Relaxed crystal structures

Zr2GaN (P63/mmc), relaxed in r2SCANh:
{"group": "P6_3/mmc", "cell": {"a": 3.255, "c": 13.977}, "sites": [["Zr", "4f", "1/3", "2/3", 0.5905], ["Ga", "2c", "1/3", "2/3", 0.25], ["N", "2a", 0, 0, 0]]}

ScGaN2 (P3m1), relaxed in r2SCAN:
{"group": "P3m1", "cell": {"a": 3.204, "c": 5.265}, "sites": [["Ga", "1a", 0, 0, 0], ["Sc", "1b", "1/3", "2/3", 0.4685], ["N", "1a", 0, 0, 0.6464], ["N", "1c", "2/3", "1/3", 0.1606]]}
